Relaxed surfaces of CaMg2Zr3N6 (R3m)

Miller indices refer to the conventional cell with roughly a = 3.3 Å, c = 48.4 Å. A slab's termination, or an adsorbate's site, needn't be the most stable one. Unless it was free, the lattice is the bulk crystal's, which may come from another functional.

A (1 0 -1 10) slab (5 Ca, 10 Mg, 30 N and 15 Zr atoms), relaxed in r2SCAN with the first 14 atoms held:
60
Lattice="3.2949 0 0 0 19.0668 0 0 0 26.1476" pbc="T T F"
Mg 0 14.008 11.218
N 0 4.231 12.456
N 1.647 17.158 12.698
Zr 1.647 5.563 12.787
N 0 7.223 12.929
N 0 10.97 12.967
Zr 0 18.492 13.027
Ca 1.647 8.899 13.062
N 1.647 1.086 13.169
Zr 1.647 12.359 13.265
Mg 0 2.505 13.449
N 0 14.013 13.41
Mg 1.647 15.432 13.691
N 1.647 5.655 14.929
N 0 1.501 7.586
Zr 1.647 2.701 7.913
Ca 1.647 6.092 7.948
N 1.647 14.394 7.882
N 0 4.421 8.057
Mg 0 18.675 8.141
N 0 8.145 8.176
Zr 0 15.573 8.182
N 1.647 17.345 8.347
Zr 1.647 9.442 8.422
Mg 1.647 12.519 8.422
N 0 11.143 8.583
N 1.647 2.835 10.003
Zr 0 4.201 10.245
N 0 15.763 10.285
N 1.647 5.816 10.521
Ca 0 7.494 10.537
N 1.647 9.532 10.544
Zr 1.647 17.136 10.468
Zr 0 11 10.717
Mg 1.647 1.077 10.904
N 0 18.783 10.868
N 1.647 12.599 11.077
Zr 0 6.98 15.192
N 0 18.628 15.294
Zr 1.647 0.82 15.421
N 1.647 8.657 15.465
Ca 0 10.43 15.462
N 1.647 12.356 15.539
N 0 2.538 15.673
Zr 0 13.717 15.696
Mg 1.647 3.927 15.808
N 1.647 15.434 15.886
Mg 0 16.817 16.041
N 0 7.19 17.493
Zr 1.647 8.583 17.54
N 1.647 1.037 17.755
Zr 0 2.39 17.767
N 0 10.144 17.822
N 0 13.862 17.927
N 1.647 3.977 17.978
Zr 1.647 15.264 17.995
Mg 0 5.317 18.098
Ca 1.647 11.823 18.09
N 0 16.856 18.205
Mg 1.647 18.192 18.31

A (11-20) slab (7 Ca, 14 Mg, 42 N and 21 Zr atoms), relaxed in r2SCAN:
84
Lattice="5.7069 0 0 1.9023 16.525 0 0 0 24.9046" pbc="T T F"
Ca 1.886 16.22 7.286
N 2.104 7.092 7.521
N 2.217 12.503 7.477
N 1.985 1.643 7.589
Mg 1.438 5.245 7.573
Mg 1.567 10.659 7.577
N 5.734 14.849 7.567
Zr 3.727 2.778 7.727
N 5.509 4.017 7.721
Zr 3.874 8.193 7.715
N 5.622 9.444 7.72
Zr 4.014 13.558 7.67
N 2.937 14.892 8.942
Zr 0.899 2.644 9.001
Zr 1.017 8.081 9.007
Zr 6.851 13.53 8.968
Ca 4.804 16.353 9.04
N 4.673 1.562 9.091
N 2.762 4.008 9.132
N 2.858 9.441 9.093
N 4.897 12.536 9.144
Mg 4.601 5.123 9.231
N 4.776 7.105 9.155
Mg 4.706 10.557 9.226
Ca 1.949 16.284 10.738
N 1.857 1.584 10.825
Mg 1.768 5.091 10.82
N 1.931 7.089 10.81
Mg 1.861 10.563 10.822
N 2.033 12.562 10.774
Zr 3.977 13.532 10.849
N 5.762 14.911 10.814
Zr 3.738 2.618 10.86
N 5.596 4.022 10.856
Zr 3.823 8.062 10.859
N 5.696 9.48 10.856
N 4.691 1.549 12.452
Zr 0.897 2.64 12.452
N 2.788 3.975 12.452
Mg 4.684 5.072 12.452
N 4.759 7.069 12.452
Zr 0.967 8.095 12.452
N 2.866 9.447 12.452
Mg 4.772 10.534 12.452
N 4.859 12.533 12.452
Zr 6.815 13.562 12.452
N 2.932 14.874 12.452
Ca 4.803 16.302 12.452
Zr 3.738 2.618 14.045
N 5.596 4.022 14.048
Zr 3.823 8.062 14.045
N 5.696 9.48 14.049
N 1.857 1.584 14.08
Mg 1.768 5.091 14.084
N 1.931 7.089 14.095
Mg 1.861 10.563 14.083
N 2.033 12.562 14.13
Zr 3.977 13.532 14.056
N 5.762 14.911 14.091
Ca 1.949 16.284 14.166
Mg 4.601 5.123 15.674
N 4.776 7.105 15.75
Mg 4.706 10.557 15.679
N 4.673 1.562 15.813
N 2.762 4.008 15.772
N 2.858 9.441 15.811
N 4.897 12.536 15.76
Zr 0.899 2.644 15.904
Zr 1.017 8.081 15.898
Zr 6.851 13.53 15.936
Ca 4.804 16.353 15.864
N 2.937 14.892 15.963
Zr 3.727 2.778 17.178
N 5.509 4.017 17.184
Zr 3.874 8.193 17.189
N 5.622 9.444 17.185
Zr 4.014 13.558 17.235
N 1.985 1.643 17.316
Mg 1.438 5.245 17.332
Mg 1.567 10.659 17.328
N 5.734 14.849 17.338
N 2.104 7.092 17.384
N 2.217 12.503 17.427
Ca 1.886 16.22 17.619

A (1 0 -1 10) slab (10 Ca, 20 Mg, 60 N and 30 Zr atoms), relaxed in r2SCAN with the first 46 atoms held:
120
Lattice="6.5898 0 0 0 19.0668 0 0 0 27.3852" pbc="T T F"
N 0 18.581 11.463
N 3.295 18.581 11.463
Zr 0 6.987 11.551
Zr 3.295 6.987 11.551
N 1.647 8.646 11.694
N 4.942 8.646 11.694
N 1.647 12.393 11.732
N 4.942 12.393 11.732
Zr 1.647 0.849 11.792
Zr 4.942 0.849 11.792
Ca 0 10.323 11.826
Ca 3.295 10.323 11.826
N 0 2.509 11.934
N 3.295 2.509 11.934
Zr 0 13.782 12.03
Zr 3.295 13.782 12.03
Mg 1.647 3.929 12.214
Mg 4.942 3.929 12.214
N 1.647 15.437 12.175
N 4.942 15.437 12.175
Mg 0 16.855 12.456
Mg 3.295 16.855 12.456
N 0 7.078 13.694
N 3.295 7.078 13.694
N 1.647 0.938 13.936
N 4.942 0.938 13.936
Zr 1.647 8.41 14.025
Zr 4.942 8.41 14.025
N 0 10.07 14.167
N 3.295 10.07 14.167
N 0 13.817 14.205
N 3.295 13.817 14.205
Zr 0 2.272 14.265
Zr 3.295 2.272 14.265
Ca 1.647 11.746 14.299
Ca 4.942 11.746 14.299
N 1.647 3.933 14.407
N 4.942 3.933 14.407
Zr 1.647 15.206 14.503
Zr 4.942 15.206 14.503
N 0 16.86 14.648
N 3.295 16.86 14.648
Mg 0 5.352 14.687
Mg 3.295 5.352 14.687
Mg 1.647 18.279 14.929
Mg 4.942 18.279 14.929
Mg 0 15.964 8.248
N 0 4.313 8.869
N 3.295 4.293 8.898
N 1.568 17.117 8.927
N 5.021 17.117 8.928
Zr 1.651 5.508 9.193
Zr 4.938 5.508 9.194
Ca 1.647 8.875 9.241
Ca 4.943 8.875 9.241
N 0 7.223 9.335
N 3.295 7.217 9.329
N 3.295 11.04 9.385
N 0 11.064 9.405
Zr 3.296 18.415 9.377
Zr 0.001 18.593 9.413
N 1.658 0.98 9.56
N 4.93 0.979 9.558
Mg 3.295 2.448 9.568
Mg -0.001 2.504 9.596
Zr 1.667 12.319 9.619
Zr 4.923 12.319 9.619
N 0 14.212 9.673
N 3.295 13.995 9.876
Mg 1.781 15.415 10.035
Mg 4.809 15.414 10.035
N 1.647 5.651 11.297
N 4.943 5.65 11.298
N 1.648 8.558 16.23
N 4.942 8.562 16.227
N 3.312 2.37 16.438
N 6.572 2.37 16.437
Zr 0.001 9.855 16.489
Zr 3.295 9.855 16.49
Zr 4.942 3.648 16.707
N 1.647 11.54 16.707
N 4.943 11.537 16.707
Ca 0 13.299 16.724
Ca 3.295 13.3 16.722
N 1.647 15.191 16.696
N 4.943 15.193 16.703
Zr 1.647 3.627 16.772
N 3.308 5.378 16.879
N 6.576 5.379 16.878
Mg 1.647 6.772 17.043
Zr 0.003 16.578 17.001
Zr 3.293 16.577 17.001
Mg 4.942 6.782 17.051
N 4.942 18.239 17.091
N 1.648 18.307 17.131
Mg 3.302 0.619 17.343
Mg 6.582 0.619 17.342
N 0.002 10.05 18.728
N 3.295 10.05 18.727
N 1.647 3.961 18.836
Zr 1.648 11.472 18.799
Zr 4.942 11.458 18.797
N 4.942 3.839 18.934
Zr 0.017 5.223 18.995
Zr 3.276 5.222 18.995
N 0 12.988 19.066
N 3.296 12.987 19.067
N 0.02 16.608 19.113
N 3.277 16.606 19.113
N 1.647 6.839 19.212
N 4.941 6.831 19.201
Mg 3.295 8.161 19.33
Mg 6.586 8.161 19.331
Zr 4.942 18.076 19.267
Zr 1.647 18.31 19.28
N 3.395 0.462 19.426
N 6.49 0.462 19.425
Ca 1.648 14.736 19.354
Ca 4.943 14.684 19.35
Mg 4.943 1.915 19.603

A (1 0 -1 16) slab (5 Ca, 10 Mg, 30 N and 15 Zr atoms), relaxed in r2SCAN with the first 24 atoms held:
60
Lattice="3.2949 0 0 0 22.4649 0 0 0 25.2797" pbc="T T F"
N 1.647 4.162 11.235
Mg 0 5.607 11.197
N 1.647 1.095 11.473
Zr 0 2.516 11.458
N 1.647 12.03 11.747
Mg 0 13.477 11.708
N 1.647 9.005 11.947
Zr 0 10.379 11.974
Ca 0 21.561 12.021
N 1.647 19.897 12.261
N 1.647 16.874 12.458
Zr 0 18.246 12.487
N 0 6.095 13.334
Mg 1.647 7.54 13.296
N 0 3.028 13.572
Zr 1.647 4.449 13.557
N 0 13.963 13.846
Mg 1.647 15.41 13.807
N 0 10.938 14.046
Ca 1.647 1.029 14.12
Zr 1.647 12.312 14.073
N 0 21.83 14.36
N 0 18.807 14.557
Zr 1.647 20.179 14.586
N 1.647 8.348 7.659
Mg 0 9.557 7.658
Ca 0 17.377 7.709
N 1.647 5.293 7.856
Zr 0 6.487 7.854
N 1.647 15.939 8.04
N 1.647 12.988 8.266
Zr 0 14.227 8.374
Mg 1.647 3.603 8.968
N 0 2.192 9.247
Zr 1.647 0.584 9.449
N 0 21.634 9.515
Mg 1.647 11.534 9.598
N 0 10.156 9.71
N 0 7.095 9.874
Zr 1.647 8.427 9.891
Ca 1.647 19.762 9.878
N 0 17.915 10.02
Zr 1.647 16.337 10.34
N 0 14.908 10.354
Mg 0 9.39 15.31
N 1.647 8.03 15.407
N 1.647 4.907 15.683
Zr 0 6.261 15.725
Mg 0 17.293 15.788
N 1.647 15.89 15.883
Zr 0 14.32 15.978
N 1.647 12.982 16.192
N 1.647 1.31 16.417
Ca 0 2.966 16.352
Zr 0 22.134 16.503
N 1.647 20.831 16.568
Mg 1.647 11.243 17.244
N 0 10.009 17.365
Zr 1.647 8.308 17.531
N 0 7.072 17.652

A (10-17) slab (8 Ca, 16 Mg, 48 N and 24 Zr atoms), relaxed in r2SCAN with the first 40 atoms held:
96
Lattice="6.5898 0 0 -1.6474 17.8158 0 0 0 25.6068" pbc="T T F"
Zr 1.647 4.246 10.839
Zr 4.942 4.246 10.839
N 1.647 9.077 10.943
N 4.942 9.077 10.943
N 0 5.865 11.212
N 3.295 5.865 11.212
Zr 0 10.354 11.454
Zr 3.295 10.354 11.454
N 0 15.192 11.556
N 3.295 15.192 11.556
Mg 1.647 7.23 11.687
Mg 4.942 7.23 11.687
N 1.647 11.978 11.825
N 4.942 11.978 11.825
Zr 1.647 16.465 12.068
Zr 4.942 16.465 12.068
Mg 0 13.345 12.3
Mg 3.295 13.345 12.3
N 1.647 0.273 12.439
N 4.942 0.273 12.439
Ca 0 1.915 12.803
Ca 3.295 1.915 12.803
N 1.647 3.979 12.997
N 4.942 3.979 12.997
Zr 0 5.313 13.485
Zr 3.295 5.313 13.485
N 0 10.144 13.59
N 3.295 10.144 13.59
N 1.647 6.931 13.859
N 4.942 6.931 13.859
Zr 1.647 11.42 14.101
Zr 4.942 11.42 14.101
N 1.647 16.258 14.203
N 4.942 16.258 14.203
Mg 0 8.297 14.334
Mg 3.295 8.297 14.334
N 0 13.045 14.472
N 3.295 13.045 14.472
Zr 0 17.532 14.715
Zr 3.295 17.532 14.715
Ca 0 0.277 7.363
N 1.565 1.936 7.861
N 5.025 1.936 7.861
Zr 3.295 3.065 8.279
Zr 0 3.248 8.332
N 0 8.094 8.405
N 3.295 8.075 8.424
N 1.653 4.768 8.752
N 4.937 4.768 8.752
Mg 3.295 6.145 8.855
Mg 0 6.191 8.901
Zr 1.65 9.223 8.86
Zr 4.939 9.22 8.859
N 1.648 14.187 8.934
N 4.942 14.166 9.025
N 0.003 10.909 9.356
N 3.292 10.905 9.35
Mg 1.648 12.247 9.432
Mg 4.942 12.229 9.46
Zr 0.014 15.305 9.464
Zr 3.281 15.306 9.464
N 4.942 17.035 9.558
N 1.647 16.923 9.932
Ca 1.686 0.815 10.027
Ca 4.904 0.815 10.027
N 3.295 2.829 10.41
N 0 2.882 10.462
Mg 1.648 14.429 14.824
Mg 4.943 14.425 14.817
N 3.295 1.325 15.153
N 0 1.404 15.214
Ca 1.644 3.141 15.55
Ca 4.946 3.141 15.55
N 0 5.173 15.667
N 3.295 5.126 15.765
Zr 1.637 6.491 15.978
Zr 4.952 6.491 15.978
N 0.001 8.047 16.429
N 3.296 8.053 16.421
N 1.648 11.289 16.374
N 4.943 11.288 16.373
Zr 0 12.641 16.571
Zr 3.295 12.642 16.571
Mg 1.651 9.334 16.759
Mg 4.941 9.334 16.759
N -0.044 17.351 16.909
N 3.34 17.352 16.909
N 1.648 14.149 16.991
N 4.943 14.141 16.989
Zr 3.295 0.862 17.203
Zr 0 1.053 17.277
Mg -0.009 15.455 17.309
Mg 3.306 15.455 17.309
N 1.751 2.304 17.722
N 4.839 2.304 17.722
Ca 3.295 3.684 18.502
